Relaxed structures from a DFT study of F at the coincidence interface of Cu(111) with O-terminated α-quartz SiO2(0001)

They can include metastable forms and reference structures, such as a clean host or a free molecule. Learned potentials proposed many of the starting structures, and made any amorphous part.

A slab (Cu87FO36Si15), relaxed in r2SCAN with the first 21 atoms held:
139
Lattice="7.585 4.3792 0 -7.585 4.3792 0 0 0 38.24" pbc="T T F"
Si -5.202 5.273 15.037
Si -0.145 5.273 15.037
Si 4.911 5.273 15.037
O -5.682 3.957 15.834
O -0.626 3.957 15.834
O 4.431 3.957 15.834
O -2.486 2.061 16.173
O 2.571 2.061 16.173
O 0.042 6.44 16.173
Cu -2.304 3.803 17.198
Cu 2.752 3.803 17.198
Cu 0.224 8.182 17.198
Cu -1.096 1.52 17.548
Cu -3.625 5.899 17.548
Cu 1.432 5.899 17.548
Cu 1.357 1.556 17.64
Cu -4.838 3.718 17.564
Cu 0.218 3.717 17.564
Cu 5.275 3.717 17.564
Cu -1.172 5.935 17.64
Cu 3.885 5.936 17.64
O -0.528 1.846 6.502
O -3.057 6.224 6.502
O 2.001 6.224 6.501
O -0.758 3.025 7.579
O 4.298 3.024 7.578
O 1.771 7.403 7.577
Si -0.221 1.568 8.066
Si -2.75 5.946 8.066
Si 2.307 5.947 8.066
O 1.271 1.401 8.598
O -1.257 5.78 8.598
O 3.8 5.779 8.597
O -3.754 5.069 8.972
O 1.302 5.071 8.972
O 6.359 5.07 8.972
Si -5.202 5.305 9.663
Si -0.146 5.305 9.663
Si 4.911 5.305 9.663
O -5.661 3.916 10.355
O -0.604 3.916 10.355
O 4.452 3.916 10.355
O -2.516 2.098 10.773
O 2.541 2.097 10.773
O 0.012 6.476 10.773
Si -1.569 3.214 11.453
Si 3.488 3.214 11.454
Si 0.959 7.593 11.453
O -2.507 4.339 12.131
O 2.55 4.338 12.132
O 0.021 8.718 12.132
O -0.624 2.503 12.556
O -3.151 6.883 12.556
O 1.904 6.882 12.556
Si -0.14 1.124 13.243
Si -2.667 5.503 13.243
Si 2.389 5.503 13.243
O 1.289 1.38 13.95
O -1.239 5.76 13.95
O 3.817 5.76 13.95
O -3.767 5.026 14.326
O 1.29 5.026 14.327
O 6.346 5.026 14.327
Cu 0.137 0.809 19.529
Cu -1.119 3.028 19.549
Cu 3.939 3.026 19.55
Cu -2.391 5.189 19.53
Cu 2.665 5.188 19.53
Cu 1.409 7.406 19.55
Cu -3.619 3.045 19.563
Cu 1.436 3.044 19.562
Cu -4.9 5.201 19.615
Cu 0.158 5.2 19.615
Cu 5.212 5.199 19.614
Cu -1.091 7.425 19.562
Cu -2.376 2.298 21.629
Cu 0.15 2.292 21.618
Cu 2.68 2.3 21.628
Cu -6.181 4.484 21.628
Cu -3.633 4.486 21.647
Cu -1.122 4.484 21.63
Cu 1.423 4.483 21.649
Cu 3.933 4.482 21.63
Cu 6.478 4.487 21.649
Cu -2.375 6.672 21.618
Cu 0.151 6.678 21.628
Cu 2.68 6.67 21.616
Cu -1.113 1.571 23.703
Cu 1.415 1.568 23.691
Cu -4.905 3.756 23.686
Cu -2.371 3.756 23.702
Cu 0.151 3.756 23.692
Cu 2.683 3.752 23.71
Cu 5.208 3.756 23.693
Cu -1.108 5.947 23.698
Cu 1.418 5.947 23.694
Cu 3.945 5.944 23.691
Cu -3.637 5.951 23.694
Cu 0.154 8.135 23.701
Cu -3.636 3.026 25.749
Cu -4.903 5.223 25.748
Cu 0.149 0.843 25.761
Cu -1.111 3.032 25.771
Cu 1.415 3.025 25.765
Cu 3.95 3.026 25.771
Cu -2.369 5.222 25.762
Cu 0.157 5.217 25.768
Cu 2.683 5.213 25.762
Cu 5.207 5.218 25.768
Cu -1.109 7.411 25.766
Cu 1.415 7.405 25.754
Cu -2.369 2.3 27.844
Cu 0.155 2.302 27.83
Cu 2.686 2.305 27.84
Cu -6.164 4.492 27.798
Cu -3.634 4.491 27.797
Cu -1.106 4.494 27.831
Cu 1.424 4.487 27.829
Cu 3.949 4.488 27.831
Cu 6.477 4.494 27.829
Cu -2.366 6.681 27.829
Cu 0.155 6.679 27.842
Cu 2.686 6.679 27.799
Cu -4.902 3.762 29.809
Cu -1.09 1.562 29.909
Cu 1.412 1.599 29.884
Cu -2.348 3.756 29.888
Cu 0.155 3.761 29.869
Cu 2.685 3.782 29.911
Cu 5.213 3.761 29.869
Cu -1.127 5.94 29.912
Cu 1.403 5.932 29.883
Cu 3.965 5.931 29.887
Cu -3.629 5.978 29.881
Cu 0.131 8.135 29.886
Cu -6.173 4.507 31.763
Cu -3.632 4.509 31.762
Cu 2.683 6.678 31.763
F -4.903 3.765 33.201

A slab (Cu86FO36Si15), relaxed in r2SCAN with the first 21 atoms held:
138
Lattice="7.585 4.3792 0 -7.585 4.3792 0 0 0 38.24" pbc="T T F"
Si -5.202 5.273 15.037
Si -0.145 5.273 15.037
Si 4.911 5.273 15.037
O -5.682 3.957 15.834
O -0.626 3.957 15.834
O 4.431 3.957 15.834
O -2.486 2.061 16.173
O 2.571 2.061 16.173
O 0.042 6.44 16.173
Cu -2.304 3.803 17.198
Cu 2.752 3.803 17.198
Cu 0.224 8.182 17.198
Cu -1.096 1.52 17.548
Cu -3.625 5.899 17.548
Cu 1.432 5.899 17.548
Cu 1.357 1.556 17.64
Cu -4.838 3.718 17.564
Cu 0.218 3.717 17.564
Cu 5.275 3.717 17.564
Cu -1.172 5.935 17.64
Cu 3.885 5.936 17.64
O -0.527 1.841 6.501
O -3.056 6.221 6.501
O 2.001 6.221 6.501
O -0.756 3.02 7.576
O 4.3 3.021 7.578
O 1.772 7.4 7.577
Si -0.219 1.564 8.065
Si -2.748 5.944 8.065
Si 2.309 5.944 8.065
O 1.273 1.398 8.596
O -1.255 5.776 8.595
O 3.801 5.777 8.596
O -3.752 5.068 8.973
O 1.304 5.068 8.973
O 6.361 5.068 8.973
Si -5.201 5.304 9.662
Si -0.144 5.304 9.662
Si 4.912 5.304 9.662
O -5.66 3.916 10.356
O -0.603 3.916 10.356
O 4.454 3.916 10.356
O -2.515 2.097 10.771
O 2.541 2.097 10.771
O 0.012 6.477 10.77
Si -1.568 3.214 11.453
Si 3.489 3.213 11.453
Si 0.96 7.593 11.453
O -2.507 4.337 12.132
O 2.55 4.337 12.132
O 0.021 8.716 12.132
O -0.623 2.502 12.555
O -3.151 6.881 12.555
O 1.905 6.88 12.555
Si -0.139 1.123 13.242
Si -2.667 5.502 13.242
Si 2.389 5.502 13.242
O 1.289 1.38 13.95
O -1.239 5.759 13.949
O 3.817 5.76 13.95
O -3.767 5.026 14.326
O 1.29 5.026 14.327
O 6.346 5.026 14.327
Cu 0.136 0.808 19.529
Cu -1.121 3.025 19.549
Cu 3.935 3.026 19.547
Cu -2.393 5.186 19.528
Cu 2.663 5.186 19.529
Cu -3.622 3.042 19.565
Cu 1.433 3.044 19.564
Cu -4.902 5.198 19.614
Cu 0.155 5.199 19.615
Cu 5.214 5.196 19.614
Cu -1.091 7.423 19.562
Cu 1.41 7.404 19.552
Cu -2.378 2.291 21.629
Cu 0.147 2.289 21.619
Cu 2.676 2.298 21.623
Cu -6.181 4.482 21.63
Cu -3.637 4.482 21.645
Cu -1.127 4.48 21.628
Cu 3.932 4.48 21.63
Cu 6.481 4.484 21.65
Cu -2.378 6.669 21.61
Cu 0.153 6.675 21.63
Cu 2.679 6.664 21.622
Cu 1.418 4.485 21.651
Cu -1.114 1.562 23.708
Cu 1.413 1.569 23.69
Cu -4.908 3.748 23.686
Cu -2.379 3.745 23.697
Cu 0.141 3.753 23.691
Cu 2.677 3.754 23.701
Cu 5.213 3.751 23.682
Cu -3.643 5.95 23.683
Cu -1.112 5.944 23.688
Cu 1.417 5.947 23.711
Cu 3.945 5.936 23.705
Cu 0.16 8.13 23.708
Cu 3.946 3.038 25.741
Cu -4.908 5.212 25.737
Cu -2.382 5.21 25.733
Cu 0.162 0.834 25.772
Cu -3.647 3.013 25.764
Cu -1.126 3.019 25.767
Cu 1.402 3.039 25.756
Cu 0.148 5.215 25.765
Cu 2.68 5.214 25.787
Cu 5.209 5.202 25.778
Cu -1.099 7.403 25.756
Cu 1.428 7.404 25.789
Cu -2.392 2.281 27.839
Cu 0.144 2.305 27.813
Cu 2.669 2.309 27.757
Cu -3.65 4.467 27.797
Cu -1.121 4.485 27.8
Cu 6.483 4.476 27.822
Cu -2.364 6.68 27.762
Cu 0.168 6.669 27.843
Cu -6.141 4.486 27.857
Cu 1.41 4.501 27.86
Cu 3.94 4.483 27.868
Cu 2.686 6.681 27.888
Cu -3.635 5.97 29.714
Cu -2.341 3.743 29.842
Cu -1.118 1.555 29.859
Cu 1.362 1.583 29.86
Cu 0.133 3.75 29.898
Cu 2.656 3.727 29.884
Cu 5.211 3.732 29.89
Cu -1.101 5.946 29.865
Cu 1.377 5.931 29.93
Cu 3.981 5.914 29.933
Cu 0.129 8.15 29.853
Cu -4.891 3.854 30.001
F 2.674 6.657 31.361
Cu 2.834 2.062 31.69
Cu -2.581 5.294 31.67
